Relaxed structures from a DFT study of these cases:
- Fe on Ga's site with added H near the interface of amorphous SiO2 on amorphous InGaZnO4 (model 2)
- Fe on Ga's site near the interface of amorphous SiO2 on amorphous InGaZnO4 (model 2)

They can include metastable forms and reference structures, such as a clean host or a free molecule. Learned potentials proposed many of the starting structures, and made any amorphous part.

A periodic cell (FeGa19HIn20O150Si35Zn20, charge +4, net moment 4 μB), relaxed in r2SCAN:
246
Lattice="11 0 0 0 11 0 0 0 26.7144" pbc="T T T"
O 4.719 3.108 0.013
O 1.281 6.972 0.11
In 10.978 9.124 0.139
Zn 8.941 1.198 0.232
O 6.937 1.378 0.211
O 3.6 9.155 0.158
Zn 10.687 3.454 0.582
O 7.207 3.867 0.598
O 6.65 6.831 0.74
Zn 5.81 0.052 0.913
O 6.777 9.417 0.904
Ga 2.557 10.573 1.116
O 9.676 10.62 1.072
Zn 2.793 7.694 1.2
O 9.899 7.931 1.494
Zn 2.341 2.633 1.677
Zn 0.006 6.324 1.67
O 9.526 2.425 1.827
O 3.883 6.287 1.769
O 1.535 9.16 1.831
O 4.209 0.091 1.867
O 0.952 4.181 1.966
O 1.589 0.904 2.137
O 9.12 5.398 2.056
In 8.478 9.267 2.26
Zn 10.55 0.801 2.471
In 5.698 6.672 2.605
In 7.934 3.492 2.678
O 3.349 3.353 3.112
O 1.193 6.755 3.213
In 2.772 5.339 3.275
O 7.451 7.748 3.37
O 6.598 2.117 3.502
Ga 4.544 10.273 3.525
Ga 1.578 8.534 3.638
O 8.984 10.889 3.59
O 6.826 5.159 3.664
Ga 8.544 6.188 3.653
In 0.128 3.59 3.789
O 3.504 8.758 3.761
O 6.365 10.246 3.788
Zn 4.766 2.449 3.988
Zn 1.926 0.757 4.149
O 0.234 1.63 4.337
O 9.245 4.026 4.439
O 4.441 6.272 4.448
O 3.819 0.652 4.536
Ga 7.295 0.73 4.505
O 0.862 9.958 4.636
Zn 6.885 8.756 5.114
Zn 10.098 0.062 5.189
O 1.572 4.626 5.167
O 9.459 6.755 5.163
Ga 5.803 5.251 5.37
Ga 3.77 7.745 5.507
O 1.848 7.785 5.649
O 8.662 1.296 5.701
O 4.683 3.685 5.669
O 6.674 6.899 5.994
O 5.004 9.091 6.027
Ga 2.854 3.647 6.19
In 0.377 6.31 6.175
O 8.318 9.613 6.158
O 6.18 0.971 6.253
In 9.149 3.233 6.465
O 7.213 4.478 6.502
Ga 1.134 9.449 6.502
In 4.266 0.136 6.58
O 2.574 1.824 6.569
Ga 8.309 6.118 6.591
O 0.02 10.958 6.909
Zn 6.167 2.787 7.07
O 4.095 6.64 7.066
O 9.84 5.182 7.234
Zn 7.824 0.35 7.367
O 2.667 9.97 7.393
Ga 0.977 1.395 7.495
Zn 5.697 7.73 7.506
O 10.904 8.327 7.487
O 10.891 2.85 7.589
Ga 9.101 8.826 7.603
O 2.642 4.146 7.959
O 7.935 2.296 8.066
O 8.258 7.218 8.159
O 1.189 6.199 8.271
H 6.788 4.932 8.365
Ga 3.068 5.966 8.4
O 5.168 3.504 8.576
Zn 0.324 4.434 8.64
O 4.443 0.716 8.733
Zn 3.308 2.429 8.745
O 8.41 10.037 8.841
O 5.469 8.746 9.051
O 1.638 1.389 9.24
O 6.839 5.207 9.306
Ga 0.699 7.834 9.275
In 3.623 9.722 9.258
O 2.691 7.77 9.646
Ga 8.716 6.166 9.7
Ga 8.392 2.793 9.768
O 4.2 5.641 9.903
Fe 5.444 4.28 10.1
O 9.324 4.412 10.142
O 0.494 9.596 10.073
O 10.295 7.097 10.197
Zn 9.762 10.574 10.177
O 9.678 1.557 10.318
In 7.042 8.97 10.331
Ga 0.464 1.99 10.506
O 6.701 2.797 10.662
O 3.996 3.073 10.695
O 0.958 3.817 10.702
In 5.045 1.206 10.756
O 7.831 7.093 11.068
Ga 3.704 7.098 11.208
O 3.626 10.588 11.241
O 6.426 10.804 11.151
Ga 2.623 3.995 11.56
O 8.736 9.648 11.634
Zn 10.426 4.659 11.848
O 5.712 4.831 11.806
In 1.575 10.144 11.757
O 5.265 7.94 11.964
O 0.876 1.118 12.063
O 2.891 5.708 12.228
In 9.675 7.876 12.217
O 2.63 8.255 12.338
Zn 6.838 3.428 12.666
In 6.69 6.454 12.744
O 10.753 6.243 12.819
In 7.513 10.947 12.838
Zn 1.417 6.978 13.222
In 4.191 9.442 13.164
O 6.056 1.845 13.327
O 2.598 3.336 13.264
O 0.25 9.084 13.27
O 8.059 4.745 13.4
O 10.313 3.503 13.554
O 8.988 0.818 13.833
O 8.156 7.585 13.791
In 0.89 2.124 13.855
O 2.382 10.488 13.854
O 5.691 10.531 14.121
In 3.443 4.976 14.231
O 5.257 6.145 14.347
Si 9.147 4.157 14.515
Si 1.049 9.823 14.495
Si 5.565 1.086 14.704
O 0.123 0.053 15.033
O 2.166 6.421 15.067
Si 9.484 0.049 15.154
O 4.083 1.507 15.171
O 8.774 9.605 15.211
O 8.262 3.089 15.35
Si 8.123 8.136 15.321
O 3.982 8.22 15.396
Si 5.254 7.184 15.624
O 1.614 2.553 15.653
O 9.775 5.115 15.673
O 6.54 8.117 15.707
O 1.369 8.825 15.706
O 6.567 1.273 15.954
Si 2.499 7.72 16.006
Si 3.114 2.399 16.124
O 3.862 3.948 16.125
O 9.136 0.853 16.488
Si 7.96 1.956 16.46
O 8.883 7.348 16.477
O 4.981 6.232 16.886
Si 9.355 5.907 17.044
Si 4.592 4.75 17.414
O 3.095 1.905 17.633
O 2.643 7.56 17.576
O 5.881 3.934 17.834
O 8.152 5.165 17.828
O 7.96 2.521 17.955
O 10.518 6.175 18.124
O 0.703 0.773 18.419
Si 7.366 3.917 18.491
O 3.577 4.834 18.631
Si 1.976 1.753 18.796
Si 2.594 7.925 19.167
O 1.375 3.173 19.264
O 9.837 9.773 19.29
O 2.993 9.46 19.438
Si 10.832 0.042 19.595
Si 10.846 6.547 19.684
O 1.131 7.519 19.68
O 2.876 1.078 19.96
O 3.647 7.037 19.99
O 7.359 3.914 20.095
Si 3.763 5.444 20.143
O 9.912 1.124 20.402
O 9.706 7.419 20.45
O 0.103 5.148 20.476
Si 2.554 10.598 20.517
Si 9.292 8.974 20.64
O 0.958 10.49 20.636
Si 1.23 3.992 20.655
O 5.218 5.199 20.721
O 2.622 4.743 21.03
O 7.707 9.006 21.03
Si 6.489 4.465 21.352
Si 9.387 0.571 21.841
O 0.954 2.894 21.816
O 9.827 9.96 21.883
O 7.768 0.502 21.976
O 3.205 10.48 21.963
O 7.361 5.526 22.179
O 5.932 3.273 22.296
Si 7.246 9.971 22.276
O 5.656 9.826 22.364
O 10.025 1.51 22.992
Si 4.406 10.601 23.003
Si 0.443 2.269 23.199
O 4.895 1.092 23.377
O 9.588 4.936 23.434
O 8.878 7.362 23.429
Si 8.242 5.86 23.479
Si 5.333 2.615 23.62
O 7.828 9.669 23.784
O 1.368 1.21 24.049
O 3.965 3.331 24.207
O 0.464 3.468 24.292
O 0.888 6.016 24.409
Si 8.873 8.621 24.438
O 3.869 9.906 24.363
Si 10.741 4.875 24.53
O 6.447 2.774 24.811
O 7.446 5.59 24.839
O 10.291 9.178 24.934
O 3.123 7.369 24.978
O 5.572 8.277 25.447
Si 4.003 8.678 25.371
Si 2.025 6.307 25.515
Si 1.166 1.244 25.659
Si 3.456 3.468 25.722
O 8.182 8.075 25.856
O 2.757 4.902 25.967
O 10.17 4.901 26.093
O 10.739 1.785 26.221
O 2.346 2.328 26.286
O 1.482 10.785 26.305
Si 6.322 2.832 26.42
Si 6.724 8.183 26.545
In 8.243 5.635 26.71

A periodic cell (FeGa19HIn20O150Si35Zn20, charge +1, net moment 1 μB), relaxed in r2SCAN:
246
Lattice="11 0 0 0 11 0 0 0 26.7144" pbc="T T T"
In 8.408 5.769 0.095
In -0.001 9.015 0.07
Zn 9.043 1.14 0.234
O 7.002 1.435 0.162
O 3.53 9.034 0.157
O 7.261 3.932 0.547
Zn 10.746 3.499 0.599
O 6.715 6.888 0.76
O 6.797 9.459 0.924
Zn 5.897 0.149 0.951
O 9.749 10.526 1.008
Ga 2.558 10.499 1.102
Zn 2.672 7.542 1.24
O 9.741 7.79 1.308
Zn 2.379 2.532 1.698
O 3.958 6.221 1.718
O 4.244 0.027 1.799
O 9.575 2.394 1.812
O 1.46 9.156 1.828
O 1.046 4.06 1.998
O 9.088 5.308 2.109
O 1.64 0.833 2.159
In 8.491 9.2 2.273
Zn 10.584 0.694 2.443
Zn 10.711 6.548 2.373
In 7.903 3.41 2.581
In 5.725 6.635 2.605
O 3.518 3.286 2.998
O 1.487 6.816 2.98
In 2.83 5.214 3.193
O 6.628 1.97 3.385
O 7.465 7.607 3.484
Ga 4.576 10.232 3.461
Ga 1.657 8.573 3.646
O 8.96 10.77 3.565
In 0.051 3.566 3.743
O 6.751 5.038 3.652
O 3.558 8.721 3.737
Ga 8.497 5.95 3.844
O 6.37 10.147 3.789
Zn 4.833 2.358 4.002
Zn 1.939 0.799 4.236
O 0.184 1.611 4.272
Ga 7.388 0.618 4.422
O 9.158 4.024 4.403
O 3.872 0.595 4.492
O 4.43 6.215 4.463
O 10.059 6.716 4.451
O 0.95 9.985 4.643
O 1.533 4.598 5.069
Zn 6.863 8.637 5.131
Zn 10.125 0.074 5.158
Ga 5.743 5.105 5.34
Ga 3.726 7.667 5.495
O 4.582 3.598 5.611
O 1.812 7.757 5.6
O 8.632 1.27 5.68
O 5.017 8.968 6.022
Ga 2.762 3.568 6.095
In 0.26 6.302 6.12
O 6.633 6.671 6.196
O 8.265 9.496 6.153
O 6.165 0.916 6.252
O 2.408 1.742 6.316
In 9.066 3.176 6.397
O 7.105 4.185 6.363
In 4.286 0.077 6.526
Ga 1.105 9.449 6.487
O -0.001 10.932 6.951
O 9.599 5.244 7.121
O 3.962 6.64 7.126
Zn 6.155 2.657 7.183
Zn 7.84 0.317 7.304
Ga 7.784 5.703 7.321
O 2.695 9.92 7.326
Ga 0.922 1.43 7.436
O 10.866 2.926 7.463
Zn 5.569 7.722 7.527
O 10.865 8.29 7.461
Ga 9.036 8.745 7.598
O 2.625 4.049 7.865
O 7.957 2.239 8.128
O 1.063 6.116 8.229
Ga 2.927 5.848 8.385
O 8.192 7.275 8.385
O 5.199 3.73 8.51
Zn 0.084 4.448 8.649
O 4.495 0.755 8.653
Zn 3.355 2.487 8.809
O 8.393 10.052 8.801
H 5.599 6.095 9.034
O 1.689 1.409 9.124
O 7.332 4.961 9.148
O 5.441 8.767 9.072
Ga 0.689 7.829 9.245
In 3.554 9.725 9.207
O 2.616 7.772 9.615
Fe 5.632 4.806 9.75
Ga 8.555 2.748 9.776
Ga 8.781 6.151 9.866
O 3.846 5.487 10.02
O 0.567 9.611 10.006
Zn 9.877 10.586 9.978
O 9.917 1.536 10.169
O 9.569 4.384 10.152
O 10.339 7.132 10.266
In 7.08 8.965 10.31
Ga 0.657 2.031 10.491
In 5.112 1.154 10.692
O 3.945 2.81 10.69
O 1.12 3.835 10.767
O 7.275 2.166 11.028
O 3.541 10.611 11.117
Ga 3.603 7.101 11.203
O 7.873 7.135 11.164
O 6.155 10.537 11.426
Ga 2.866 4.048 11.502
O 5.933 4.871 11.539
O 8.797 9.774 11.51
In 1.558 10.147 11.761
Zn 10.673 4.709 11.888
O 5.231 7.834 11.895
O 0.91 1.132 12.061
O 2.892 5.758 12.339
In 9.666 7.982 12.267
O 2.657 8.328 12.342
In 7.727 0.464 12.38
Zn 6.858 3.431 12.541
In 6.679 6.45 12.775
O 10.764 6.326 12.856
In 4.362 9.58 12.898
O 2.711 3.379 13.252
Zn 1.431 7.075 13.264
O 0.278 9.115 13.32
O 6.11 1.859 13.377
O 8.035 4.738 13.43
O 10.359 3.535 13.562
O 9.033 0.827 13.818
In 1.003 2.176 13.815
O 8.168 7.593 13.819
O 2.414 10.554 13.814
O 5.559 10.516 14.245
In 3.398 5.03 14.289
O 5.268 6.163 14.396
Si 9.159 4.159 14.503
Si 1.117 9.901 14.507
Si 5.58 1.058 14.713
O 0.16 0.111 15.037
Si 9.514 0.055 15.126
O 2.133 6.484 15.127
O 4.123 1.604 15.188
Si 8.15 8.163 15.337
O 8.895 9.58 15.255
O 8.309 3.087 15.37
O 4.01 8.219 15.517
O 1.65 2.65 15.644
O 9.784 5.124 15.671
Si 5.285 7.216 15.668
O 6.576 8.145 15.745
O 1.438 8.927 15.747
O 6.572 1.277 15.986
Si 3.146 2.46 16.125
Si 2.52 7.775 16.053
O 3.877 4.014 16.177
O 9.146 0.842 16.474
Si 7.972 1.945 16.455
O 8.881 7.347 16.505
Si 9.369 5.907 17.039
O 5.072 6.257 16.951
Si 4.634 4.787 17.45
O 3.101 1.927 17.627
O 2.609 7.566 17.632
O 8.185 5.153 17.848
O 5.894 3.932 17.888
O 7.979 2.512 17.963
O 10.538 6.174 18.126
O 0.718 0.783 18.412
Si 7.394 3.907 18.505
O 3.605 4.869 18.661
Si 1.99 1.769 18.785
Si 2.58 7.936 19.211
O 1.387 3.191 19.254
O 9.859 9.774 19.267
O 2.992 9.469 19.486
Si 10.839 0.053 19.58
Si 10.842 6.55 19.686
O 1.114 7.539 19.734
O 2.885 1.094 19.955
O 3.627 7.053 20.05
O 7.387 3.935 20.115
Si 3.776 5.459 20.174
O 9.905 1.133 20.369
O 9.677 7.42 20.423
O 0.114 5.153 20.48
Si 2.555 10.626 20.543
Si 9.281 8.982 20.611
O 0.956 10.527 20.644
Si 1.24 3.992 20.655
O 5.238 5.229 20.743
O 2.634 4.733 21.045
O 7.691 9.039 20.978
Si 6.497 4.46 21.371
Si 9.384 0.58 21.812
O 0.958 2.866 21.784
O 9.816 9.968 21.845
O 7.763 0.528 21.918
O 3.192 10.526 21.995
O 5.903 3.233 22.242
Si 7.233 10 22.236
O 7.331 5.485 22.267
O 5.641 9.863 22.326
O 10.035 1.502 22.964
Si 4.406 10.614 23.033
Si 0.457 2.257 23.186
O 4.904 1.1 23.411
O 9.613 4.972 23.411
O 8.827 7.394 23.385
Si 8.258 5.873 23.531
Si 5.338 2.631 23.613
O 7.832 9.715 23.727
O 1.391 1.211 24.027
O 3.982 3.37 24.181
O 0.476 3.471 24.241
O 0.937 6.001 24.291
Si 8.87 8.659 24.396
O 3.892 9.912 24.387
Si 10.776 4.886 24.503
O 6.488 2.824 24.756
O 3.214 7.344 24.813
O 7.554 5.628 24.937
O 10.306 9.174 24.855
Si 2.058 6.365 25.4
Si 4.004 8.651 25.378
O 5.585 8.308 25.466
Si 1.222 1.254 25.653
Si 3.483 3.519 25.71
O 8.167 8.169 25.81
O 2.764 4.951 25.918
O 10.236 4.9 26.057
O 10.804 1.816 26.207
O 2.401 2.351 26.25
O 1.546 10.796 26.268
Si 6.387 2.898 26.374
O 1.307 7.133 26.613
Si 6.741 8.231 26.559
O 4.779 3.17 26.671

A periodic cell (FeGa19HIn20O150Si35Zn20, charge -1, net moment 1 μB), relaxed in r2SCAN:
246
Lattice="11 0 0 0 11 0 0 0 26.7144" pbc="T T T"
O 6.983 1.438 0.146
In 8.401 5.789 0.132
In 10.985 9.008 0.084
Zn 9.022 1.121 0.236
O 3.498 9.034 0.154
Zn 10.705 3.491 0.628
O 7.233 3.947 0.55
O 6.704 6.92 0.765
O 6.797 9.496 0.933
O 9.74 10.512 1.008
Zn 5.932 0.212 1.1
Ga 2.537 10.503 1.117
Zn 2.654 7.538 1.26
O 9.708 7.763 1.288
Zn 2.339 2.53 1.75
O 3.959 6.222 1.706
O 4.227 0.009 1.816
O 9.511 2.37 1.771
O 1.424 9.158 1.821
O 1.003 4.042 2.02
O 9.069 5.288 2.11
O 1.626 0.826 2.162
In 8.473 9.184 2.3
Zn 10.687 6.534 2.388
Zn 10.555 0.702 2.454
In 7.873 3.389 2.597
In 5.716 6.628 2.623
O 3.552 3.312 2.945
O 1.487 6.814 2.925
In 2.837 5.223 3.212
O 6.576 1.917 3.325
O 7.464 7.587 3.489
Ga 4.549 10.214 3.481
O 8.917 10.774 3.554
O 6.73 5.016 3.651
Ga 1.608 8.564 3.654
O 3.511 8.717 3.725
In 0.046 3.601 3.812
O 6.348 10.123 3.778
Ga 8.483 5.922 3.871
Zn 4.799 2.352 4.029
O 0.136 1.617 4.214
Zn 1.907 0.816 4.308
O 9.114 4.015 4.393
O 4.424 6.227 4.449
O 10.074 6.686 4.41
O 3.861 0.582 4.513
Ga 7.334 0.617 4.462
O 0.904 10 4.624
Zn 10.085 0.069 5.145
O 1.53 4.628 5.057
Zn 6.855 8.602 5.169
Ga 5.724 5.089 5.353
Ga 3.676 7.675 5.488
O 1.747 7.757 5.538
O 8.639 1.31 5.645
O 4.531 3.613 5.588
O 5.017 8.924 6.002
Ga 2.731 3.586 6.12
O 8.289 9.493 6.126
O 6.2 0.905 6.199
O 2.294 1.78 6.212
In 0.214 6.314 6.164
O 6.631 6.647 6.166
In 9.039 3.208 6.432
O 7.031 4.15 6.406
Ga 1.067 9.463 6.479
In 4.347 10.984 6.514
O 10.966 10.953 6.929
O 9.534 5.279 7.03
O 3.839 6.646 7.07
Zn 7.899 0.339 7.299
Zn 6.146 2.619 7.283
O 2.681 9.859 7.265
Ga 0.874 1.464 7.41
O 10.89 3.012 7.428
Ga 7.73 5.684 7.376
O 10.846 8.292 7.451
Zn 5.509 7.58 7.571
Ga 9.007 8.742 7.609
O 2.662 4.059 7.884
O 8.035 2.207 8.131
O 1.042 6.111 8.237
Ga 2.923 5.865 8.43
O 8.179 7.28 8.392
O 4.466 0.627 8.545
H 5.518 5.875 8.515
Zn 0.229 4.391 8.777
O 8.381 10.063 8.793
Zn 3.353 2.487 8.855
O 5.333 3.171 8.919
O 5.436 8.768 9.011
O 1.675 1.409 9.061
O 7.481 4.883 9.158
Ga 0.676 7.841 9.249
In 3.562 9.736 9.177
O 2.603 7.762 9.607
Fe 5.691 4.912 9.698
Ga 8.603 2.839 9.769
Ga 8.804 6.129 9.864
O 0.504 9.614 9.999
Zn 9.832 10.639 9.997
O 9.97 1.581 10.106
O 3.813 5.449 10.053
O 9.677 4.404 10.197
O 10.336 7.146 10.277
In 7.015 8.965 10.31
In 5.364 1.469 10.357
Ga 0.725 2.032 10.491
O 3.647 2.514 10.837
O 1.166 3.853 10.76
O 3.458 10.598 11.039
O 7.383 2.223 11.069
Ga 3.606 7.12 11.2
O 7.871 7.115 11.157
O 6.097 10.695 11.269
Ga 2.978 4.085 11.463
O 8.724 9.774 11.515
O 5.789 4.819 11.712
In 1.544 10.144 11.729
O 5.266 7.896 11.813
Zn 10.73 4.709 11.93
O 0.843 1.115 12.06
O 2.868 5.807 12.345
In 9.643 7.984 12.255
In 7.656 0.471 12.392
O 2.692 8.358 12.368
Zn 6.852 3.476 12.583
In 6.656 6.424 12.742
In 4.403 9.724 12.712
O 10.765 6.348 12.883
Zn 1.444 7.101 13.247
O 2.755 3.445 13.271
O 0.281 9.134 13.308
O 6.213 1.891 13.456
O 8.095 4.732 13.505
O 10.418 3.499 13.591
In 1.118 2.169 13.778
O 8.127 7.607 13.818
O 2.401 10.633 13.799
O 8.953 0.735 13.87
In 3.464 5.095 14.248
O 5.599 10.525 14.169
O 5.278 6.267 14.421
Si 9.216 4.112 14.531
Si 1.127 9.933 14.482
Si 5.631 1.047 14.717
O 0.158 0.117 15.044
O 2.181 6.516 15.135
Si 9.524 0.004 15.153
O 4.176 1.589 15.206
Si 8.16 8.132 15.346
O 8.995 9.498 15.334
O 8.373 3.045 15.43
O 1.691 2.609 15.649
O 4.033 8.285 15.636
O 9.873 5.048 15.722
Si 5.304 7.285 15.709
O 1.457 8.961 15.731
O 6.601 8.205 15.811
O 6.595 1.217 16.027
Si 3.196 2.473 16.109
Si 2.528 7.809 16.059
O 3.927 4.028 16.161
O 9.158 0.774 16.522
Si 7.997 1.888 16.48
O 8.842 7.242 16.496
O 5.114 6.279 16.975
Si 9.416 5.852 17.051
Si 4.676 4.798 17.43
O 3.149 1.969 17.632
O 2.547 7.571 17.647
O 5.937 3.949 17.887
O 8.285 5.078 17.918
O 7.971 2.446 18
O 10.577 6.208 18.134
O 0.749 0.798 18.397
Si 7.424 3.86 18.524
O 3.642 4.862 18.648
Si 2.021 1.789 18.762
O 1.397 3.198 19.25
Si 2.579 7.941 19.214
O 9.883 9.783 19.255
O 3.001 9.473 19.492
Si 10.858 0.071 19.555
Si 10.858 6.563 19.696
O 1.132 7.548 19.797
O 2.905 1.106 19.942
O 3.65 7.058 20.028
O 7.383 3.894 20.139
Si 3.797 5.464 20.151
O 9.917 1.148 20.342
O 9.685 7.434 20.425
O 0.121 5.157 20.486
Si 2.567 10.643 20.532
Si 1.254 4 20.65
Si 9.295 8.999 20.597
O 0.968 10.553 20.634
O 5.252 5.238 20.744
O 2.648 4.748 21.026
O 7.702 9.06 20.962
Si 6.493 4.446 21.38
Si 9.393 0.6 21.786
O 0.981 2.876 21.782
O 9.827 9.99 21.828
O 7.77 0.547 21.888
O 3.204 10.547 21.985
O 5.87 3.229 22.245
Si 7.244 10.021 22.222
O 7.324 5.463 22.289
O 5.652 9.881 22.318
O 10.037 1.526 22.935
Si 4.409 10.616 23.036
Si 0.463 2.269 23.182
O 4.906 1.097 23.43
O 9.613 4.995 23.418
O 8.79 7.41 23.378
Si 8.25 5.881 23.548
Si 5.322 2.636 23.627
O 7.851 9.748 23.708
O 1.38 1.214 24.024
O 3.96 3.366 24.184
O 0.469 3.482 24.23
O 0.936 6.003 24.291
Si 8.86 8.671 24.398
O 3.876 9.896 24.367
Si 10.771 4.894 24.517
O 6.478 2.846 24.755
O 3.218 7.339 24.81
O 10.307 9.155 24.85
O 7.561 5.645 24.959
Si 2.056 6.369 25.404
Si 3.991 8.654 25.387
O 5.575 8.334 25.475
Si 1.206 1.256 25.657
Si 3.463 3.514 25.719
O 8.142 8.209 25.802
O 2.756 4.952 25.916
O 10.228 4.899 26.063
O 10.782 1.816 26.188
O 2.378 2.355 26.243
O 1.539 10.8 26.263
Si 6.375 2.905 26.38
O 1.3 7.14 26.603
Si 6.728 8.269 26.577
O 4.763 3.163 26.664

A periodic cell (FeGa19HIn20O150Si35Zn20, charge +2, net moment 2 μB), relaxed in r2SCAN:
246
Lattice="11 0 0 0 11 0 0 0 26.7144" pbc="T T T"
In 8.367 5.725 0.062
In 0.022 9.014 0.104
Zn 9.024 1.173 0.231
O 6.989 1.423 0.166
O 3.528 9.044 0.166
Zn 10.736 3.509 0.591
O 7.243 3.911 0.551
O 6.711 6.872 0.771
Zn 5.877 0.126 0.92
O 6.794 9.446 0.933
Ga 2.562 10.503 1.114
O 9.73 10.568 1.075
Zn 2.676 7.544 1.241
O 9.76 7.854 1.367
Zn 2.354 2.537 1.674
O 3.95 6.208 1.713
O 4.246 0.029 1.816
O 9.569 2.397 1.815
O 1.464 9.168 1.843
O 1.031 4.064 1.993
O 9.079 5.325 2.091
O 1.631 0.837 2.185
In 8.443 9.179 2.316
Zn 10.705 6.545 2.372
Zn 10.578 0.708 2.487
In 7.897 3.41 2.583
In 5.715 6.613 2.606
O 3.473 3.269 3.003
O 1.485 6.822 2.972
In 2.817 5.213 3.186
O 6.62 1.982 3.409
O 7.451 7.597 3.498
Ga 4.603 10.22 3.467
O 6.752 5.03 3.648
O 9.03 10.788 3.553
In 0.056 3.567 3.746
Ga 1.656 8.571 3.657
O 3.565 8.722 3.742
Ga 8.495 5.941 3.842
O 6.418 10.149 3.784
Zn 4.809 2.359 3.983
O 0.152 1.586 4.239
Zn 1.948 0.813 4.29
O 9.156 4.011 4.391
O 10.058 6.703 4.447
O 3.901 0.576 4.51
Ga 7.323 0.654 4.494
O 4.429 6.204 4.456
O 0.932 9.985 4.656
O 1.522 4.605 5.052
Zn 6.885 8.613 5.158
Zn 10.102 10.988 5.207
Ga 5.741 5.09 5.34
Ga 3.736 7.659 5.489
O 4.574 3.587 5.592
O 1.819 7.759 5.592
O 8.661 1.237 5.681
O 5.044 8.961 6.011
Ga 2.755 3.574 6.074
In 0.251 6.304 6.127
O 8.36 9.479 6.088
O 6.209 0.898 6.241
O 2.357 1.75 6.237
O 6.627 6.654 6.199
O 7.112 4.166 6.342
In 9.075 3.182 6.393
In 4.329 0.043 6.536
Ga 1.124 9.438 6.498
O 0.015 10.938 6.951
O 9.589 5.242 7.113
O 3.962 6.641 7.116
Zn 6.155 2.657 7.191
Ga 7.771 5.681 7.332
O 2.712 9.923 7.322
Zn 7.872 0.337 7.354
Ga 0.932 1.447 7.434
O 10.867 2.933 7.453
Zn 5.568 7.703 7.538
O 10.876 8.29 7.455
Ga 9.043 8.724 7.591
O 2.595 4.045 7.84
O 7.961 2.243 8.118
O 1.063 6.12 8.223
O 5.18 3.781 8.432
Ga 2.923 5.84 8.366
O 8.177 7.268 8.373
O 4.52 0.778 8.625
Zn 0.106 4.441 8.665
Zn 3.397 2.521 8.79
O 8.394 10.039 8.775
O 1.732 1.431 9.103
O 5.442 8.786 9.052
O 7.325 4.943 9.154
H 5.654 6.101 9.185
In 3.549 9.732 9.219
Ga 0.695 7.83 9.251
O 2.62 7.778 9.61
Ga 8.567 2.749 9.778
Fe 5.599 4.74 9.78
Ga 8.774 6.143 9.867
O 3.829 5.487 10.004
O 0.576 9.622 9.99
Zn 9.871 10.578 9.983
O 9.941 1.531 10.108
O 9.581 4.382 10.145
O 10.323 7.148 10.245
In 7.062 8.952 10.325
Ga 0.673 2.026 10.47
In 5.118 1.166 10.696
O 4.057 2.903 10.652
O 1.136 3.834 10.736
O 7.293 2.164 11.027
O 3.538 10.641 11.11
Ga 3.606 7.109 11.202
O 7.871 7.13 11.16
O 6.149 10.541 11.413
Ga 2.875 4.059 11.487
O 5.957 4.874 11.543
O 8.786 9.772 11.495
In 1.554 10.15 11.76
Zn 10.681 4.699 11.888
O 5.24 7.847 11.874
O 0.913 1.137 12.042
O 2.907 5.762 12.334
In 9.668 7.981 12.263
O 2.663 8.338 12.334
In 7.707 0.449 12.402
Zn 6.882 3.429 12.553
O 10.783 6.33 12.827
In 6.685 6.452 12.782
In 4.355 9.584 12.908
O 2.719 3.368 13.22
Zn 1.441 7.077 13.27
O 0.28 9.12 13.308
O 6.099 1.864 13.363
O 8.052 4.744 13.422
O 10.371 3.539 13.554
O 9.045 0.827 13.803
In 1.007 2.17 13.807
O 8.178 7.596 13.81
O 2.414 10.559 13.805
O 5.579 10.524 14.226
In 3.396 5.013 14.289
O 5.265 6.163 14.382
Si 9.171 4.163 14.501
Si 1.118 9.902 14.502
Si 5.578 1.065 14.71
O 0.165 0.117 15.027
Si 9.518 0.058 15.119
O 2.14 6.481 15.118
O 4.118 1.595 15.185
O 8.899 9.584 15.24
Si 8.155 8.165 15.331
O 8.319 3.086 15.357
O 4.012 8.221 15.502
O 1.659 2.674 15.623
O 9.792 5.129 15.668
Si 5.286 7.214 15.658
O 6.578 8.143 15.726
O 1.44 8.922 15.734
O 6.575 1.289 15.974
Si 2.525 7.774 16.048
Si 3.146 2.458 16.126
O 3.885 4.007 16.173
Si 7.976 1.951 16.449
O 9.146 0.844 16.465
O 8.887 7.351 16.498
O 5.071 6.255 16.939
Si 9.37 5.91 17.038
Si 4.636 4.787 17.448
O 3.083 1.918 17.623
O 2.614 7.57 17.625
O 8.179 5.157 17.836
O 5.894 3.932 17.89
O 7.985 2.519 17.956
O 10.532 6.175 18.131
O 0.704 0.782 18.421
Si 7.396 3.912 18.501
O 3.602 4.872 18.654
Si 1.978 1.765 18.789
Si 2.577 7.938 19.207
O 1.381 3.189 19.257
O 9.846 9.772 19.285
O 2.986 9.471 19.484
Si 10.828 0.051 19.59
Si 10.84 6.552 19.691
O 1.109 7.545 19.725
O 2.876 1.092 19.959
O 3.621 7.053 20.047
O 7.394 3.94 20.111
Si 3.774 5.461 20.168
O 9.895 1.129 20.385
O 9.679 7.416 20.44
O 0.119 5.156 20.486
Si 2.546 10.623 20.543
Si 9.278 8.977 20.628
Si 1.242 3.993 20.657
O 5.24 5.235 20.73
O 0.948 10.524 20.652
O 2.64 4.728 21.043
O 7.689 9.027 21.004
Si 6.503 4.478 21.361
Si 9.38 0.575 21.829
O 0.958 2.872 21.792
O 7.759 0.52 21.949
O 9.811 9.962 21.869
O 3.181 10.517 21.999
O 7.342 5.519 22.241
O 5.912 3.263 22.254
O 5.634 9.859 22.341
Si 7.226 9.992 22.253
O 10.033 1.502 22.978
Si 4.396 10.619 23.031
Si 0.454 2.258 23.188
O 4.889 1.112 23.392
O 9.605 4.956 23.409
O 8.874 7.389 23.423
Si 8.262 5.876 23.516
Si 5.329 2.639 23.604
O 7.81 9.693 23.753
O 1.383 1.207 24.037
O 3.973 3.374 24.185
O 0.477 3.468 24.254
O 0.922 6.008 24.302
Si 8.862 8.659 24.423
O 3.893 9.928 24.4
Si 10.769 4.882 24.499
O 6.472 2.811 24.761
O 3.202 7.354 24.827
O 7.526 5.621 24.908
O 10.271 9.235 24.92
Si 2.047 6.368 25.405
Si 3.999 8.66 25.381
O 5.579 8.305 25.48
Si 1.205 1.252 25.656
Si 3.469 3.52 25.708
O 8.169 8.138 25.834
O 2.75 4.952 25.926
O 10.218 4.9 26.054
O 10.786 1.811 26.216
O 2.383 2.352 26.26
O 1.524 10.799 26.296
Si 6.363 2.882 26.374
O 1.298 7.138 26.624
Si 6.736 8.214 26.568
O 4.758 3.159 26.679
